Relaxed surfaces of YHf4N6 (Cmcm)

Miller indices refer to the conventional cell with roughly a = 3.2 Å, b = 10.6 Å, c = 16.3 Å. A slab's termination, or an adsorbate's site, needn't be the most stable one. Unless it was free, the lattice is the bulk crystal's, which may come from another functional.

A (130) slab (32 Hf, 48 N and 8 Y atoms), relaxed in RPBE:
88
Lattice="7.1877 0 0 0 16.4694 0 0 0 25.1919" pbc="T T F"
N 6.381 4.117 7.668
Y 4.052 4.117 7.862
N 2.076 2.604 8.188
N 2.076 5.631 8.188
Hf 7.134 2.323 8.372
Hf 7.134 5.911 8.372
N 5.062 1.361 8.673
N 5.062 6.874 8.673
Hf 2.861 0.839 8.923
Hf 2.861 7.396 8.923
N 0.763 0.009 9.077
N 0.763 8.225 9.077
Hf 5.814 8.869 9.385
Hf 5.814 15.835 9.385
N 3.624 9.47 9.482
N 3.624 15.235 9.482
Hf 1.574 10.386 9.816
Hf 1.574 14.319 9.816
N 6.59 10.756 9.93
N 6.59 13.948 9.93
N 4.259 4.117 10.071
N 2.35 12.352 10.081
Y 1.928 4.117 10.162
Y 4.78 12.352 10.202
N 7.137 2.658 10.474
N 7.137 5.576 10.474
Hf 4.956 2.296 10.699
Hf 4.956 5.939 10.699
N 2.91 1.394 10.981
N 2.91 6.841 10.981
Hf 0.736 0.849 11.191
Hf 0.736 7.386 11.191
N 5.808 0.024 11.396
N 5.808 8.211 11.396
Hf 3.695 9.048 11.667
Hf 3.695 15.656 11.667
N 1.558 9.66 11.793
N 1.558 15.044 11.793
Hf 6.662 10.52 12.127
Hf 6.662 14.184 12.127
N 4.482 10.892 12.272
N 4.482 13.812 12.272
N 2.114 4.117 12.505
Y 2.525 12.352 12.541
Y 6.967 4.117 12.651
N 0.191 12.352 12.686
N 5.011 2.657 12.92
N 5.011 5.577 12.92
Hf 2.83 2.285 13.065
Hf 2.83 5.95 13.065
N 0.747 1.426 13.399
N 0.747 6.809 13.399
Hf 5.797 0.813 13.525
Hf 5.797 7.421 13.525
N 3.684 8.259 13.796
N 3.684 16.446 13.796
Hf 1.568 9.084 14.001
Hf 1.568 15.621 14.001
N 6.582 9.628 14.21
N 6.582 15.076 14.21
Hf 4.536 10.531 14.493
Hf 4.536 14.174 14.493
N 2.356 10.893 14.717
N 2.356 13.811 14.717
Y 4.713 4.117 14.99
Y 0.377 12.352 15.029
N 7.142 4.117 15.111
N 5.233 12.352 15.121
N 2.902 2.521 15.262
N 2.902 5.713 15.262
Hf 0.731 2.151 15.375
Hf 0.731 6.084 15.375
N 5.868 1.235 15.71
N 5.868 7 15.71
Hf 3.679 0.634 15.807
Hf 3.679 7.6 15.807
N 1.542 8.244 16.115
N 1.542 16.46 16.115
Hf 6.631 9.074 16.269
Hf 6.631 15.63 16.269
N 4.43 9.596 16.519
N 4.43 15.108 16.519
Hf 2.359 10.558 16.82
Hf 2.359 14.146 16.82
N 0.229 10.838 17.004
N 0.229 13.866 17.004
Y 5.44 12.352 17.33
N 3.111 12.352 17.524

A (130) slab with CO added as an adsorbate (1 C, 32 Hf, 48 N, 1 O and 8 Y atoms), relaxed in RPBE with the first 44 atoms held:
90
Lattice="7.1877 0 0 0 16.4694 0 0 0 25.1919" pbc="T T F"
N 6.381 4.117 6.418
Y 4.052 4.117 6.612
N 2.076 2.604 6.938
N 2.076 5.631 6.938
Hf 7.134 2.323 7.122
Hf 7.134 5.911 7.122
N 5.062 1.361 7.423
N 5.062 6.874 7.423
Hf 2.861 0.839 7.673
Hf 2.861 7.396 7.673
N 0.763 0.009 7.827
N 0.763 8.225 7.827
Hf 5.814 8.869 8.135
Hf 5.814 15.835 8.135
N 3.624 9.47 8.232
N 3.624 15.235 8.232
Hf 1.574 10.386 8.566
Hf 1.574 14.319 8.566
N 6.59 10.756 8.68
N 6.59 13.948 8.68
N 4.259 4.117 8.821
N 2.35 12.352 8.831
Y 1.928 4.117 8.912
Y 4.78 12.352 8.952
N 7.137 2.658 9.224
N 7.137 5.576 9.224
Hf 4.956 2.296 9.449
Hf 4.956 5.939 9.449
N 2.91 1.394 9.731
N 2.91 6.841 9.731
Hf 0.736 0.849 9.941
Hf 0.736 7.386 9.941
N 5.808 0.024 10.146
N 5.808 8.211 10.146
Hf 3.695 9.048 10.417
Hf 3.695 15.656 10.417
N 1.558 9.66 10.543
N 1.558 15.044 10.543
Hf 6.662 10.52 10.877
Hf 6.662 14.184 10.877
N 4.482 10.892 11.022
N 4.482 13.812 11.022
N 2.114 4.117 11.255
Y 6.967 4.117 11.401
Y 2.522 12.356 11.282
N 0.187 12.352 11.456
N 5.015 2.66 11.67
N 5.013 5.574 11.672
Hf 2.835 2.287 11.812
Hf 2.832 5.952 11.812
N 0.754 1.423 12.157
N 0.745 6.806 12.155
Hf 5.802 0.813 12.263
Hf 5.797 7.427 12.26
N 3.68 0.002 12.528
N 3.67 8.225 12.519
Hf 1.575 9.078 12.737
Hf 1.569 15.644 12.73
N 6.569 9.621 12.962
N 6.58 15.086 12.96
Hf 4.509 10.569 13.286
Hf 4.558 14.145 13.27
N 2.347 10.87 13.482
N 2.349 13.837 13.482
Y 4.71 4.124 13.735
Y 0.396 12.326 13.803
N 7.147 4.119 13.854
N 2.901 2.538 14.01
N 2.89 5.696 14.01
N 5.239 12.356 13.968
Hf 0.737 2.166 14.126
Hf 0.729 6.071 14.125
Hf 3.704 0.659 14.54
N 5.89 1.247 14.46
N 5.879 6.986 14.458
Hf 3.704 7.57 14.533
N 1.564 8.281 14.902
N 1.578 16.431 14.885
Hf 6.567 9.055 15.009
Hf 6.606 15.652 15.014
N 4.437 9.527 15.198
N 4.445 15.166 15.239
Hf 2.317 14.302 15.517
Hf 2.254 10.317 15.617
N 0.209 10.82 15.762
N 0.244 13.901 15.791
Y 5.67 12.379 16.278
N 3.057 12.48 16.338
C 3.357 11.511 17.211
O 4.382 11.641 18.025

A (130) slab with CO added as an adsorbate (1 C, 32 Hf, 48 N, 1 O and 8 Y atoms), relaxed in RPBE with the first 44 atoms held:
90
Lattice="7.1877 0 0 0 16.4694 0 0 0 25.1919" pbc="T T F"
N 6.381 4.117 6.418
Y 4.052 4.117 6.612
N 2.076 2.604 6.938
N 2.076 5.631 6.938
Hf 7.134 2.323 7.122
Hf 7.134 5.911 7.122
N 5.062 1.361 7.423
N 5.062 6.874 7.423
Hf 2.861 0.839 7.673
Hf 2.861 7.396 7.673
N 0.763 0.009 7.827
N 0.763 8.225 7.827
Hf 5.814 8.869 8.135
Hf 5.814 15.835 8.135
N 3.624 9.47 8.232
N 3.624 15.235 8.232
Hf 1.574 10.386 8.566
Hf 1.574 14.319 8.566
N 6.59 10.756 8.68
N 6.59 13.948 8.68
N 4.259 4.117 8.821
N 2.35 12.352 8.831
Y 1.928 4.117 8.912
Y 4.78 12.352 8.952
N 7.137 2.658 9.224
N 7.137 5.576 9.224
Hf 4.956 2.296 9.449
Hf 4.956 5.939 9.449
N 2.91 1.394 9.731
N 2.91 6.841 9.731
Hf 0.736 0.849 9.941
Hf 0.736 7.386 9.941
N 5.808 0.024 10.146
N 5.808 8.211 10.146
Hf 3.695 9.048 10.417
Hf 3.695 15.656 10.417
N 1.558 9.66 10.543
N 1.558 15.044 10.543
Hf 6.662 10.52 10.877
Hf 6.662 14.184 10.877
N 4.482 10.892 11.022
N 4.482 13.812 11.022
N 2.114 4.117 11.255
Y 6.967 4.117 11.401
Y 2.521 12.35 11.281
N 0.192 12.353 11.426
N 5.015 2.647 11.679
N 5.013 5.589 11.683
Hf 2.806 2.264 11.818
Hf 2.806 5.975 11.819
N 0.771 1.352 12.146
N 0.777 6.894 12.174
Hf 5.819 0.81 12.266
Hf 5.823 7.425 12.27
N 3.705 8.286 12.548
N 3.702 16.421 12.546
Hf 1.567 9.097 12.739
Hf 1.569 15.596 12.739
N 6.59 9.676 12.964
N 6.589 15.034 12.964
Hf 4.53 10.548 13.227
Hf 4.533 14.157 13.228
N 2.358 10.905 13.475
N 2.359 13.798 13.476
Y 4.593 4.119 13.73
N 7.121 4.146 13.828
Y 0.374 12.349 13.767
N 5.235 12.352 13.879
N 2.935 2.485 14.01
N 2.929 5.756 14.011
Hf 0.796 1.915 14.268
Hf 0.809 6.303 14.329
N 5.878 1.161 14.47
N 5.876 7.086 14.458
Hf 3.751 7.629 14.549
Hf 3.743 0.609 14.55
N 1.541 8.262 14.873
N 1.549 16.436 14.879
Hf 6.6 9.142 15.025
Hf 6.6 15.562 15.027
C 0.31 3.912 15.122
N 4.437 9.625 15.276
N 4.441 15.081 15.275
Hf 2.363 10.575 15.574
Hf 2.363 14.133 15.575
N 0.244 10.865 15.774
N 0.244 13.841 15.773
O 0.472 4.921 15.955
Y 5.442 12.352 16.089
N 3.122 12.354 16.288

A (130) slab (40 Hf, 60 N and 10 Y atoms), relaxed in r2SCAN:
110
Lattice="7.1131 0 0 0 16.2741 0 0 0 27.4341" pbc="T T F"
N 6.322 4.069 7.659
Y 4.011 4.069 7.82
N 2.061 2.558 8.167
N 2.061 5.579 8.167
Hf 7.056 2.284 8.341
Hf 7.056 5.853 8.341
N 5.021 1.321 8.643
N 5.021 6.816 8.643
Hf 2.832 0.808 8.884
Hf 2.832 7.329 8.884
N 0.767 8.167 9.05
N 0.767 16.244 9.05
Hf 5.755 8.776 9.36
Hf 5.755 15.635 9.36
N 3.592 9.382 9.482
N 3.592 15.029 9.482
Hf 1.55 10.265 9.793
Hf 1.55 14.146 9.793
N 6.524 10.638 9.946
N 6.524 13.773 9.946
N 4.227 4.069 10.016
Y 1.917 4.069 10.091
N 2.316 12.206 10.079
Y 4.689 12.206 10.175
N 7.065 2.612 10.41
N 7.065 5.525 10.41
Hf 4.901 2.259 10.644
Hf 4.901 5.878 10.644
N 2.879 1.369 10.926
N 2.879 6.768 10.926
Hf 0.734 0.813 11.144
Hf 0.734 7.324 11.144
N 5.742 0.027 11.357
N 5.742 8.11 11.357
Hf 3.667 8.939 11.623
Hf 3.667 15.472 11.623
N 1.525 9.515 11.756
N 1.525 14.896 11.756
Hf 6.571 10.4 12.093
Hf 6.571 14.011 12.093
N 4.438 10.755 12.245
N 4.438 13.656 12.245
N 2.106 4.069 12.408
Y 6.894 4.069 12.471
Y 2.506 12.206 12.556
N 0.177 12.206 12.663
N 4.967 2.595 12.827
N 4.967 5.542 12.827
Hf 2.794 2.25 12.973
Hf 2.794 5.887 12.973
N 0.778 1.328 13.308
N 0.778 6.809 13.308
Hf 5.736 0.782 13.45
Hf 5.736 7.355 13.45
N 3.64 0 13.717
N 3.64 8.137 13.717
Hf 1.545 8.919 13.984
Hf 1.545 15.492 13.984
N 6.503 9.465 14.126
N 6.503 14.946 14.126
Hf 4.487 10.387 14.461
Hf 4.487 14.024 14.461
N 2.314 10.732 14.607
N 2.314 13.679 14.607
N 7.103 4.069 14.771
Y 4.775 4.069 14.878
Y 0.387 12.206 14.963
N 5.174 12.206 15.026
N 2.843 2.618 15.189
N 2.843 5.519 15.189
Hf 0.709 2.263 15.342
Hf 0.709 5.874 15.342
N 5.756 1.378 15.679
N 5.756 6.759 15.679
Hf 3.614 0.802 15.811
Hf 3.614 7.335 15.811
N 1.539 8.164 16.077
N 1.539 16.247 16.077
Hf 6.547 8.95 16.29
Hf 6.547 15.461 16.29
N 4.402 9.506 16.508
N 4.402 14.905 16.508
Hf 2.38 10.396 16.79
Hf 2.38 14.015 16.79
N 0.216 10.749 17.024
N 0.216 13.662 17.024
Y 2.591 4.069 17.259
Y 5.363 12.206 17.344
N 4.965 4.069 17.355
N 3.054 12.206 17.418
N 0.757 2.501 17.488
N 0.757 5.636 17.488
Hf 5.731 2.128 17.641
Hf 5.731 6.009 17.641
N 3.689 1.245 17.952
N 3.689 6.892 17.952
Hf 1.526 0.639 18.074
Hf 1.526 7.498 18.074
N 6.514 0.03 18.384
N 6.514 8.107 18.384
Hf 4.449 8.945 18.551
Hf 4.449 15.466 18.551
N 2.26 9.458 18.791
N 2.26 14.953 18.791
Hf 0.225 10.421 19.093
Hf 0.225 13.99 19.093
N 5.22 10.695 19.267
N 5.22 13.716 19.267
Y 3.27 12.206 19.614
N 0.959 12.206 19.775

A (001) slab (8 Hf, 12 N and 2 Y atoms), relaxed in r2SCAN with the first 8 atoms held:
22
Lattice="3.1686 0 0 1.5843 5.2922 0 0 0 30.0895" pbc="T T F"
Hf 1.584 1.383 12.499
N 3.169 2.867 13.046
Hf 1.584 4.163 13.964
N 1.584 0.36 14.302
Y 3.169 1.566 15.787
N 1.584 3.268 15.787
N 1.584 0.36 17.272
Hf 1.584 4.163 17.61
N 3.169 2.062 7.725
Y 1.584 3.512 7.938
N 3.169 4.901 9.128
Hf 3.169 1.108 9.445
N 1.584 2.443 10.357
Hf 3.169 3.915 10.967
N 1.584 5.288 11.738
N 3.169 2.876 18.502
Hf 1.584 1.417 19.055
N 1.584 5.285 19.9
Hf 3.169 3.839 20.685
N 1.584 2.391 21.14
Hf 3.169 0.908 21.852
N 3.169 5.029 22.354
